Relaxed surfaces of Mo8Ga41 (R-3)

Miller indices refer to the conventional cell with roughly a = 13.9 Å, c = 14.9 Å. A slab's termination, or an adsorbate's site, needn't be the most stable one. Unless it was free, the lattice is the bulk crystal's, which may come from another functional.

A (2-1-13) slab (123 Ga and 24 Mo atoms), relaxed in r2SCAN with the first 52 atoms held:
147
Lattice="9.5021 0 0 -0.8379 21.9679 0 0 0 26.6445" pbc="T T F"
Ga 1.69 8.015 11.237
Ga 4.939 20.441 11.349
Ga 7.459 21.519 11.376
Ga 1.354 13.753 11.542
Ga 3.913 1.842 11.637
Ga 6.259 3.183 11.621
Ga 3.305 10.485 11.574
Ga 8.245 12.826 11.637
Ga 2.512 18.889 11.624
Ga 1.567 0.5 11.653
Ga 4.477 6.762 11.65
Ga 5.634 11.898 11.732
Ga 3.684 15.167 11.7
Ga 9.032 4.132 11.898
Ga 2.049 5.21 11.925
Ga 5.299 17.636 12.038
Ga 6.383 14.856 12.182
Ga 0.683 16.527 12.272
Ga -0.355 19.128 12.257
Ga 8.655 8.705 12.658
Mo 6.279 7.631 13.216
Mo 1.536 9.668 13.301
Ga 4.906 0.08 13.429
Ga 7.502 1.046 13.518
Ga 5.611 5.11 13.504
Ga 6.721 19.67 13.547
Ga 1.761 20.712 13.528
Ga 0.595 2.046 13.599
Ga 3.005 3.407 13.644
Mo 4.062 19.42 13.587
Mo -0.752 21.424 13.562
Ga 8.245 6.117 13.667
Ga 3.983 8.827 13.689
Ga 6.394 10.188 13.734
Mo 2.089 14.782 13.746
Ga 3.075 17.101 13.667
Ga 7.826 17.101 13.667
Ga 1.377 7.124 13.83
Ga 8.989 11.188 13.815
Mo 6.903 12.778 13.771
Ga 4.39 13.491 13.805
Ga 8.932 14.532 13.786
Ga 2.082 12.155 13.904
Mo 5.453 2.567 14.033
Mo 0.709 4.604 14.117
Ga 7.835 3.529 14.675
Ga 6.506 15.074 15.076
Ga 5.468 17.675 15.061
Ga -0.233 19.347 15.151
Ga 0.852 16.566 15.296
Ga 4.939 7.024 15.408
Ga 7.459 8.102 15.435
Ga 1.022 6.143 6.65
Ga 6.458 11.242 6.744
Ga 3.267 7.517 7.044
Ga 4.466 9.79 7.169
Ga 7.986 13.364 7.231
Ga 3.15 4.871 7.308
Ga 6.508 15.572 7.337
Ga 4.059 16.149 7.457
Ga 3.751 2.394 7.578
Ga 4.387 20.094 7.726
Ga 6.117 3.284 7.804
Ga 2.453 18.487 7.928
Ga 6.964 9.078 8.207
Ga 2.425 14.211 8.212
Ga 8.32 17.185 8.154
Ga 7.725 6.586 8.374
Ga 1.089 8.062 8.437
Ga 0.044 10.43 8.373
Ga 0.069 0.172 8.781
Ga 2.541 11.773 9.134
Ga 4.811 0.306 9.247
Ga 0.451 5.375 9.198
Ga 8.335 19.62 9.244
Ga 7.264 11.709 9.281
Ga 5.834 18.441 9.288
Mo 6.211 21.037 9.251
Ga 7.343 1.599 9.387
Ga 0.293 2.691 9.442
Ga 3.906 8.543 9.448
Mo 0.127 12.895 9.438
Ga 4.84 13.513 9.372
Ga 0.589 15.524 9.441
Ga 1.46 20.603 9.422
Mo 2.484 1.245 9.52
Ga 5.239 5.243 9.455
Mo 4.883 10.862 9.613
Ga 7.572 14.549 9.603
Mo 7.63 4.177 9.681
Mo 2.881 6.258 9.724
Ga 2.789 3.71 9.809
Ga 3.036 16.805 9.759
Mo 0.755 18.07 9.954
Ga 8.671 8.523 10.1
Mo 5.513 16 10.096
Ga 7.861 17.089 10.908
Ga 6.173 9.146 11.04
Ga 0.564 10.839 11.114
Ga 7.274 6.291 11.155
Ga 1.363 0.295 15.639
Ga 0.613 9.052 15.711
Ga 5.584 11.844 15.71
Ga 2.486 18.982 15.653
Ga 7.418 21.332 15.731
Ga 2.459 5.38 15.819
Ga 3.084 10.389 15.792
Ga 3.626 15.323 15.755
Ga 3.772 1.791 15.87
Ga 4.78 20.451 15.86
Ga 5.23 4.252 16.048
Ga 8.238 12.751 15.962
Ga 1.254 13.806 16.079
Ga 6.481 1.423 16.206
Ga 0.917 3.02 16.206
Ga 9.213 5.918 16.167
Mo 5.401 16.233 17.204
Mo 0.678 18.221 17.24
Ga 7.893 3.671 17.376
Ga 7.794 17.194 17.457
Mo 4.097 6.003 17.565
Mo 8.799 8.027 17.575
Mo 2.15 1.32 17.748
Mo 4.572 11.087 17.723
Ga 4.156 8.562 17.839
Ga 3.048 17.214 17.807
Mo 6.058 21.363 17.797
Ga 1.751 7.152 17.938
Ga 6.698 9.558 17.905
Ga 4.735 13.748 17.884
Ga 5.54 18.746 17.899
Ga 1.261 20.655 17.95
Ga -0.208 10.544 18.05
Mo -0.092 13.126 18.048
Ga 8.147 19.758 17.959
Ga 6.554 6.782 18.107
Ga 2.26 12.098 18.065
Ga 7.328 14.72 18.084
Ga 0.49 15.698 18.059
Ga 4.47 0.251 18.157
Ga 3.123 3.677 18.195
Ga 9.198 0.559 18.352
Ga 6.949 12.137 18.461
Ga 5.772 4.28 18.735
Ga 8.944 5.641 18.846
Ga 6.799 1.815 18.909
Ga 0.452 3.111 18.861

A (2-1-13) slab (123 Ga and 24 Mo atoms), relaxed in r2SCAN with the first 56 atoms held:
147
Lattice="9.5021 0 0 -0.8379 21.9679 0 0 0 26.7844" pbc="T T F"
Ga 1.69 8.015 11.237
Ga 4.939 20.441 11.349
Ga 7.459 21.519 11.376
Ga 1.354 13.753 11.542
Ga 3.913 1.842 11.637
Ga 6.259 3.183 11.621
Ga 3.305 10.485 11.574
Ga 8.245 12.826 11.637
Ga 2.512 18.889 11.624
Ga 1.567 0.5 11.653
Ga 4.477 6.762 11.65
Ga 5.634 11.898 11.732
Ga 3.684 15.167 11.7
Ga 9.032 4.132 11.898
Ga 2.049 5.21 11.925
Ga 5.299 17.636 12.038
Ga 6.383 14.856 12.182
Ga 0.683 16.527 12.272
Ga -0.355 19.128 12.257
Ga 8.655 8.705 12.658
Mo 6.279 7.631 13.216
Mo 1.536 9.668 13.301
Ga 4.906 0.08 13.429
Ga 7.502 1.046 13.518
Ga 5.611 5.11 13.504
Ga 6.721 19.67 13.547
Ga 1.761 20.712 13.528
Ga 0.595 2.046 13.599
Ga 3.005 3.407 13.644
Mo 4.062 19.42 13.587
Mo -0.752 21.424 13.562
Ga 8.245 6.117 13.667
Ga 3.983 8.827 13.689
Ga 6.394 10.188 13.734
Mo 2.089 14.782 13.746
Ga 3.075 17.101 13.667
Ga 7.826 17.101 13.667
Ga 1.377 7.124 13.83
Ga 8.989 11.188 13.815
Mo 6.903 12.778 13.771
Ga 4.39 13.491 13.805
Ga 8.932 14.532 13.786
Ga 2.082 12.155 13.904
Mo 5.453 2.567 14.033
Mo 0.709 4.604 14.117
Ga 7.835 3.529 14.675
Ga 6.506 15.074 15.076
Ga 5.468 17.675 15.061
Ga -0.233 19.347 15.151
Ga 0.852 16.566 15.296
Ga 4.939 7.024 15.408
Ga 7.459 8.102 15.435
Ga 1.354 0.336 15.601
Ga 2.467 19.035 15.633
Ga 2.512 5.472 15.683
Ga 0.729 9.051 15.712
Ga 3.375 9.98 7.032
Ga 5.478 17.202 7.11
Ga 4.257 12.402 7.309
Ga 1.969 4.743 7.379
Ga 4.306 5.883 7.371
Ga 8.949 5.036 7.481
Ga 6.869 6.504 7.515
Ga 4.631 19.845 7.543
Ga 3.63 2.59 7.592
Ga 4.215 15.111 7.643
Ga 5.989 3.571 7.782
Ga 1.989 13.933 7.967
Ga 2.384 18.804 8.065
Ga 7.932 16.983 8.225
Ga 1.476 8.154 8.351
Ga 6.687 9.069 8.438
Ga 0.134 10.364 8.41
Ga 0.007 0.178 8.794
Ga 7.345 11.719 9.037
Ga 4.71 0.163 9.103
Ga 4.042 8.506 9.237
Ga 8.286 19.538 9.207
Ga 7.208 1.636 9.325
Ga 2.499 11.742 9.348
Ga 7.587 14.49 9.291
Mo 6.198 21.067 9.266
Ga 0.526 15.516 9.394
Ga 5.77 18.482 9.445
Mo 2.439 1.271 9.516
Ga 0.266 2.736 9.462
Mo 0.124 12.879 9.499
Ga 1.322 20.673 9.512
Mo 4.953 10.864 9.564
Ga 5.057 13.471 9.557
Ga 3.042 16.738 9.569
Mo 7.635 4.176 9.695
Ga 5.257 5.174 9.735
Mo 2.878 6.3 9.696
Ga 0.219 5.963 9.802
Ga 2.785 3.736 9.907
Ga 8.687 8.475 9.939
Mo 0.772 18.053 9.97
Mo 5.522 15.967 10.082
Ga 7.88 17.026 10.928
Ga 7.291 6.422 11.042
Ga 6.21 9.156 11.082
Ga 0.541 10.754 11.088
Ga 5.582 11.861 15.713
Ga 7.417 21.344 15.736
Ga 3.101 10.465 15.801
Ga 3.692 15.325 15.781
Ga 3.779 1.785 15.862
Ga 4.784 20.479 15.859
Ga 5.234 4.247 16.043
Ga 8.244 12.772 15.971
Ga 1.279 13.791 16.079
Ga 6.497 1.467 16.22
Ga 0.933 3.066 16.214
Ga 9.22 5.912 16.172
Ga 7.858 17.157 16.231
Mo 5.503 16.287 17.258
Mo 0.62 18.194 17.273
Ga 7.892 3.698 17.379
Mo 4.094 6.013 17.541
Mo 8.827 8.038 17.556
Mo 2.146 1.329 17.724
Mo 4.601 11.1 17.741
Ga 4.18 8.569 17.819
Ga 3.068 17.251 17.789
Mo 6.059 21.395 17.807
Ga 1.765 7.141 17.923
Ga 6.725 9.561 17.889
Ga 4.782 13.768 17.896
Ga 1.233 20.669 17.926
Ga -0.164 10.542 18.024
Ga 5.539 18.815 17.967
Ga 6.579 6.772 18.097
Ga 2.296 12.134 18.107
Mo -0.068 13.122 18.054
Ga 0.52 15.663 18.131
Ga 8.127 19.788 18.068
Ga 4.465 0.269 18.154
Ga 3.094 3.704 18.155
Ga 7.383 14.718 18.171
Ga 9.212 0.552 18.326
Ga 6.982 12.143 18.471
Ga 5.754 4.286 18.725
Ga 7.762 17.255 18.738
Ga 6.821 1.832 18.929
Ga 0.437 3.106 18.868
Ga 8.98 5.655 18.852

A (10-10) slab (123 Ga and 24 Mo atoms), relaxed in r2SCAN with the first 54 atoms held:
147
Lattice="14.0179 0 0 0 14.9365 0 0 0 26.7192" pbc="T T F"
Ga 12.711 0.728 11.346
Ga 5.72 5.922 11.336
Ga 1.282 9.23 11.331
Ga 10.877 12.358 11.337
Ga 3.504 2.489 11.557
Ga 10.513 2.489 11.557
Ga 7.926 9.015 11.551
Ga 13.101 10.9 11.563
Ga 8.315 4.251 11.768
Ga 10.15 7.557 11.777
Ga 5.727 10.686 11.782
Ga 1.289 13.994 11.777
Ga 0.735 2.459 12.019
Ga 3.513 12.358 11.982
Ga 2.348 5.022 12.056
Ga 13.034 7.499 12.163
Ga 7.154 0.043 12.329
Ga 11.524 5.022 12.308
Mo 9.252 13.471 13.052
Mo 5.084 1.465 13.235
Ga 9.312 10.928 13.307
Ga 4.892 4.009 13.415
Mo 4.168 6.444 13.397
Ga 6.636 7.379 13.375
Ga 1.719 7.499 13.436
Ga 11.812 13.994 13.365
Ga 4.42 8.988 13.472
Mo 0 0.449 13.58
Ga 2.588 0.728 13.566
Ga 0 4.979 13.58
Ga 11.43 9.23 13.594
Mo 0 9.509 13.58
Ga 0 12.447 13.58
Ga 7.009 12.447 13.58
Ga 9.598 0.97 13.687
Ga 12.299 2.459 13.724
Ga 9.126 5.949 13.745
Ga 7.381 2.578 13.785
Mo 9.85 3.514 13.763
Ga 2.206 10.9 13.795
Mo 8.934 8.493 13.925
Ga 4.706 13.967 13.853
Mo 4.766 11.423 14.108
Ga 6.863 9.915 14.831
Ga 2.494 4.936 14.852
Ga 0.984 2.459 14.997
Ga 11.67 4.936 15.104
Ga 13.283 7.499 15.141
Ga 10.505 12.536 15.178
Ga 3.868 2.401 15.383
Ga 5.702 5.707 15.392
Ga 12.729 10.9 15.383
Ga 8.291 14.208 15.378
Ga 0.917 13.994 15.597
Ga 1.329 3.997 6.715
Ga 2.62 0.102 7.07
Ga 3.671 12.881 7.132
Ga 5.689 11.472 7.406
Ga 4.007 7.332 7.596
Ga 3.181 2.576 7.676
Ga 6.245 6.187 7.838
Ga 10.115 12.471 8.131
Ga 5.101 14.823 8.112
Ga 9.352 0.093 8.208
Ga 5.861 2.486 8.207
Ga 7.445 8.604 8.23
Ga 7.588 13.121 8.31
Ga 13.776 5 8.383
Ga 0.193 10.019 8.611
Ga 9.859 7.702 8.817
Ga 8.888 2.639 9.039
Ga 12.104 14.017 9.044
Ga 13.67 2.241 9.148
Ga 2.627 11.067 9.131
Ga 2.247 5.975 9.172
Ga 0.048 7.454 9.232
Mo 2.396 8.541 9.15
Ga 11.565 3.9 9.259
Ga 9.449 5.247 9.267
Ga 4.82 9.374 9.281
Mo 11.239 1.424 9.433
Ga 9.58 10.306 9.373
Mo 12.112 11.463 9.375
Ga 0.386 12.64 9.431
Ga 2.138 0.978 9.548
Ga 4.366 4.277 9.509
Mo 6.973 10.762 9.495
Ga 7.096 0.38 9.623
Mo 7.005 4.438 9.568
Ga 11.893 8.957 9.558
Ga 5.12 12.472 9.836
Mo 2.787 13.5 9.801
Mo 1.873 3.53 9.914
Mo 11.858 6.387 10.064
Ga 7.693 6.87 10.184
Ga 8.043 12.532 10.945
Ga 9.685 14.886 10.897
Ga 13.869 4.888 11.011
Ga 4.563 0.001 11.061
Ga 6.306 2.525 11.143
Ga 3.502 7.58 11.159
Ga 10.542 7.442 15.648
Ga 5.991 0.733 15.693
Ga 3.462 7.405 15.655
Ga 12.671 0.692 15.81
Ga 8.343 4.296 15.852
Ga 1.324 9.268 15.867
Ga 3.221 12.491 15.919
Ga 10.444 2.391 16.046
Ga 7.707 7.58 16.006
Ga 9.476 10.004 15.959
Ga 0.19 5.003 16.083
Ga 6.106 12.353 16.133
Ga 4.398 9.942 16.241
Mo 2.267 3.557 17.115
Mo 12.236 6.391 17.233
Mo 11.163 11.344 17.337
Mo 7.093 5.649 17.548
Ga 6.966 9.984 17.504
Mo 6.967 14.258 17.542
Ga 2.155 0.982 17.704
Ga 4.791 4.521 17.672
Mo 2.85 8.547 17.77
Ga 11.844 8.895 17.768
Ga 13.606 12.141 17.781
Mo 1.856 13.413 17.757
Mo 11.637 1.384 17.936
Ga 13.984 2.511 17.889
Ga 9.716 5.984 17.885
Ga 8.835 12.482 17.923
Ga 11.325 13.79 17.922
Ga 9.158 0.585 17.984
Ga 11.67 3.951 18.036
Ga 2.61 6.012 17.959
Ga 0.406 7.69 17.973
Ga 4.351 14.148 18.005
Ga 5.192 7.372 18.193
Ga 2.177 10.968 18.177
Ga 13.785 14.85 18.382
Ga 4.111 2.254 18.571
Ga 0.197 5.003 18.606
Ga 7.853 7.849 18.731
Ga 9.402 9.906 18.672
Ga 6.465 1.308 18.931
Ga 7.232 3.614 18.918
Ga 6.183 12.136 18.851
Ga 4.715 9.989 18.961

A (10-11) slab (82 Ga and 16 Mo atoms), relaxed in r2SCAN with the first 51 atoms held:
98
Lattice="9.5021 0 0 -0.8379 9.465 0 0 0 33.1157" pbc="T T F"
Ga 1.354 4.614 11.801
Ga 6.383 5.885 11.906
Ga 8.245 3.817 12.285
Ga 3.075 8.55 12.285
Ga 7.826 8.55 12.285
Ga 0.605 1.75 12.663
Ga 5.634 3.02 12.768
Ga 3.305 1.675 13.232
Ga 6.306 0.201 13.299
Mo 2.089 6.489 13.351
Ga 8.932 6.28 13.494
Ga 4.39 5.347 13.958
Ga 0.852 8.765 13.986
Mo 6.903 4.689 14.233
Ga 6.506 7.323 14.427
Ga 2.082 4.183 14.621
Ga 3.639 7.81 14.897
Ga 8.655 0.533 14.974
Ga 8.989 3.272 14.955
Mo 1.536 1.678 15.142
Ga 6.394 2.334 15.31
Ga 1.211 6.526 15.811
Ga 3.983 1.085 15.853
Mo 5.441 9.266 15.939
Ga 8.194 5.54 16.248
Ga 5.421 4.564 16.405
Ga 0.539 9.071 16.711
Ga 3.075 3.36 16.995
Ga 7.407 8.092 16.995
Ga 4.773 7.113 17.279
Ga 0.729 2.155 17.585
Ga 7.459 1.179 17.742
Ga 2.167 5.634 18.137
Mo -0.129 6.918 18.051
Ga 4.939 0.193 18.179
Ga -0.243 4.386 18.68
Mo 4.615 5.041 18.848
Ga 6.664 3.447 19.035
Ga 6.997 6.187 19.016
Ga 1.674 8.374 19.093
Ga 4.069 2.536 19.37
Ga 8.309 8.861 19.563
Mo 8.75 2.03 19.757
Ga 1.761 1.372 20.032
Ga 4.461 7.42 20.004
Ga 6.721 0.439 20.496
Mo 4.062 0.231 20.639
Ga -0.155 6.518 20.692
Ga 2.846 5.044 20.758
Ga 0.516 3.699 21.222
Ga 5.546 4.969 21.327
Ga 8.051 8.928 7.399
Ga 1.701 0.592 7.465
Ga 5.618 8.062 7.909
Ga 1.738 2.958 8.148
Ga 3.699 4.467 8.117
Ga 8.299 1.795 8.327
Ga 3.073 6.925 8.505
Ga 5.89 0.963 8.741
Ga 7.79 6.773 8.731
Mo 0.676 7.818 8.701
Ga 0.624 5.295 9.112
Mo 5.378 5.896 9.477
Ga 7.517 4.341 9.584
Ga 2.507 9.281 9.645
Ga 0.305 0.203 10.123
Ga 5.045 3.412 10.063
Mo 0.114 2.99 10.334
Ga 2.573 2.232 10.607
Ga 5.469 8.345 10.643
Ga 7.548 1.357 11.056
Ga 0.653 7.342 11.198
Mo 4.85 1.159 11.256
Ga 3.655 6.056 11.306
Ga 7.037 7.662 21.561
Ga 2.193 7.593 21.687
Ga 7.446 2.888 21.754
Ga 9.134 0.697 22.116
Ga 4.806 2.16 22.214
Ga 2.394 0.687 22.607
Ga 8.112 5.407 22.796
Mo 1.344 5.519 22.811
Ga 4.369 8.928 22.853
Mo 6.082 3.809 23.645
Ga 3.632 4.487 23.567
Ga 6.017 6.813 23.667
Ga 1.337 3.094 23.924
Ga 0.15 7.734 23.894
Mo 0.699 0.729 24.409
Ga 2.808 6.892 24.438
Ga 8.223 2.459 24.466
Ga 5.648 1.464 24.816
Ga 7.094 9.109 25.012
Ga 0.096 5.201 25.075
Mo 4.624 8.416 25.24
Ga 3.06 0.024 25.307
Ga 7.269 4.999 25.664
Ga 4.892 5.757 25.738

A (02-21) slab (82 Ga and 16 Mo atoms), relaxed in r2SCAN with the first 34 atoms held:
98
Lattice="12.8318 0 0 -5.175 11.742 0 0 0 26.1447" pbc="T T F"
Ga 0.555 2.441 11.136
Ga 0.857 10.9 11.122
Ga 3.442 1.929 11.234
Ga 5.488 10.179 11.37
Ga 8.651 0.674 11.716
Ga 6.872 7.635 11.832
Ga 0.863 8.249 11.818
Ga 0.731 5.364 12.013
Ga -1.708 11.011 12.049
Mo 2.944 9.839 12.15
Ga 6.86 4.988 12.171
Ga 8.281 10.16 12.167
Ga 11.591 0.809 12.532
Ga 9.726 3.2 12.896
Mo 2.231 3.522 12.913
Ga -1.685 8.372 12.892
Ga 6.883 2.349 13.014
Ga 4.444 7.996 13.05
Ga 4.312 5.111 13.245
Ga -1.697 5.725 13.231
Ga 1.699 0.944 13.347
Ga -0.313 3.181 13.694
Ga 1.734 11.431 13.829
Ga 4.318 2.461 13.941
Ga 4.62 10.919 13.927
Ga 8.296 8.235 14.145
Mo 6.257 6.586 14.174
Mo -2.901 10.259 14.237
Ga 1.852 8.698 14.255
Ga 8.548 5.543 14.518
Ga 1.867 5.59 14.485
Ga 7.478 10.981 14.926
Ga -0.684 11.446 14.96
Ga 10.822 1.484 15.137
Mo 3.455 11.085 7.414
Ga 10.719 0.938 7.492
Ga 10.636 3.684 7.604
Ga 3.255 8.483 7.654
Ga -2.145 6.455 8.137
Ga 0.986 11.366 8.087
Ga 1.798 4.103 8.238
Ga 5.596 10.021 8.238
Ga 8.391 4.472 8.45
Ga 8.167 7.035 8.47
Mo -0.205 2.381 8.647
Ga 8.342 1.528 8.709
Ga 2.154 1.329 8.792
Mo 3.566 6.041 8.823
Ga 5.655 7.444 9.115
Ga 7.427 11.661 9.211
Ga 1.139 6.641 9.339
Ga 5.813 4.64 9.436
Ga -3.161 10.392 9.377
Ga -0.632 4.657 9.573
Ga 3.226 10.475 9.713
Mo 4.17 0.023 9.763
Ga -0.882 9.159 9.773
Mo 7.43 9.146 9.9
Ga 5.931 1.823 10.073
Ga 10.601 2.166 10.326
Ga -3.257 7.91 10.489
Ga 3.298 7.772 10.584
Ga 9.743 5.142 10.696
Mo 7.987 3.155 10.839
Ga 3.142 4.683 10.796
Mo -1.031 6.793 10.981
Mo 10.584 4.112 15.136
Mo 6.206 1.562 15.314
Ga 6.008 4.212 15.342
Ga 1.964 2.928 15.384
Ga -0.737 8.846 15.384
Ga 5.836 8.735 15.503
Ga 3.958 6.75 15.572
Ga 8.342 2.952 15.665
Ga -0.585 5.889 15.893
Ga 8.235 0.289 16.227
Ga 2.177 0.246 16.323
Mo 1.434 7.403 16.306
Mo 5.363 10.986 16.516
Ga -3.163 9.031 16.667
Ga 7.615 7 16.798
Ga 3.212 9.388 16.822
Ga -0.522 3.254 16.921
Ga 9.895 5.88 17.179
Ga 5.71 0.008 17.301
Ga 4.229 2.328 17.251
Ga 1.824 4.918 17.534
Ga 5.561 5.723 17.492
Ga -0.171 0.553 17.633
Mo 1.701 2.33 17.689
Ga 7.42 9.613 17.747
Ga -1.225 7.628 17.837
Ga 0.484 9.394 17.819
Ga 10.188 1.455 17.882
Ga 6.597 3.327 17.931
Ga 9.205 3.711 18.084
Ga 3.416 6.986 18.149
Ga 5.187 8.874 18.519

A (01-12) slab (82 Ga and 16 Mo atoms), relaxed in r2SCAN with the first 36 atoms held:
98
Lattice="9.5021 0 0 0 14.0179 0 0 0 27.6747" pbc="T T F"
Mo 1.536 7.009 11.521
Ga 3.983 6.092 11.649
Ga 3.684 12.736 11.581
Ga 6.383 12.299 11.952
Ga 6.394 7.381 12.087
Ga 8.989 8.315 12.454
Ga 0.683 13.872 12.523
Ga 5.299 0.984 12.62
Ga 2.512 2.303 12.587
Ga 4.939 3.868 12.773
Ga 2.082 9.214 12.819
Mo 6.903 9.85 12.872
Ga 7.459 4.892 13.111
Ga 4.39 10.522 13.111
Ga 9.147 2.348 13.262
Ga 8.932 11.524 13.394
Mo 2.089 11.775 13.428
Ga 0.729 5.72 13.651
Ga 3.075 0 14.024
Ga 7.826 0 14.024
Ga 3.075 7.009 14.024
Ga 5.421 8.298 14.397
Mo 4.062 2.243 14.619
Ga 6.721 2.494 14.654
Ga 6.506 11.67 14.786
Ga 1.761 3.496 14.937
Ga 8.194 9.126 14.936
Mo 8.75 4.168 15.176
Ga 4.069 4.803 15.229
Ga 1.211 10.15 15.275
Ga 0.852 13.034 15.428
Ga 5.468 0.145 15.525
Ga 3.639 11.715 15.461
Ga 6.664 5.702 15.594
Ga 9.259 6.636 15.961
Ga 9.269 1.719 16.095
Ga 4.053 0.927 7.636
Ga 3.27 7.203 7.845
Ga 2.498 12.851 8.039
Ga 6.672 1.215 8.142
Ga 2.475 10.201 8.138
Ga 8.966 2.668 8.237
Ga 7.329 10.026 8.191
Ga 8.115 5.165 8.445
Mo 4.838 9.18 8.379
Ga 2.04 2.795 8.471
Ga 1.035 6.291 8.719
Ga 6.048 6.946 8.914
Mo 0.132 11.245 8.855
Ga 4.828 11.732 8.924
Ga 7.464 12.718 9.035
Ga 3.767 4.752 9.281
Ga 0.445 13.764 9.46
Ga 0.642 8.831 9.661
Ga 3.014 1.003 10.148
Ga 5.55 2.624 10.258
Ga 3.325 8.399 10.251
Mo 5.45 13.997 10.251
Ga 8.204 3.493 10.647
Ga 5.735 9.539 10.613
Ga 8.244 10.566 10.808
Ga 7.815 0.784 10.941
Mo 0.648 1.887 10.9
Ga 1.439 4.4 10.916
Mo 6.192 5.07 10.891
Ga 8.647 6.173 10.892
Ga 1.343 11.458 10.993
Mo 4.593 6.982 16.406
Ga 2.453 1.251 16.482
Ga 7.83 13.307 16.553
Ga 2.318 8.105 16.774
Ga 4.925 9.562 16.826
Ga 4.826 2.564 17.08
Mo 9.388 8.881 17.124
Ga 7.431 3.496 17.211
Mo 5.451 12.129 17.243
Ga 7.002 7.795 17.285
Ga 0.522 4.389 17.38
Ga 7.405 10.45 17.57
Ga 0.729 11.376 17.697
Mo 0.634 13.99 17.788
Ga 2.95 5.65 17.903
Ga 3.073 13.062 18.043
Ga 5.554 5.252 18.335
Ga 5.563 0.373 18.663
Ga 0.279 6.895 18.844
Ga 3.879 10.676 18.894
Ga 8.16 1.251 18.996
Ga 7.827 12.619 19.047
Ga 1.298 2.155 19.058
Mo 6.125 2.878 19.168
Ga 4.445 8.116 19.2
Ga 1.713 9.27 19.378
Mo 1.406 4.673 19.63
Ga 3.714 3.563 19.774
Ga 8.432 3.948 19.835
Ga 8.974 10.368 19.93
Ga 2.525 6.845 20.39
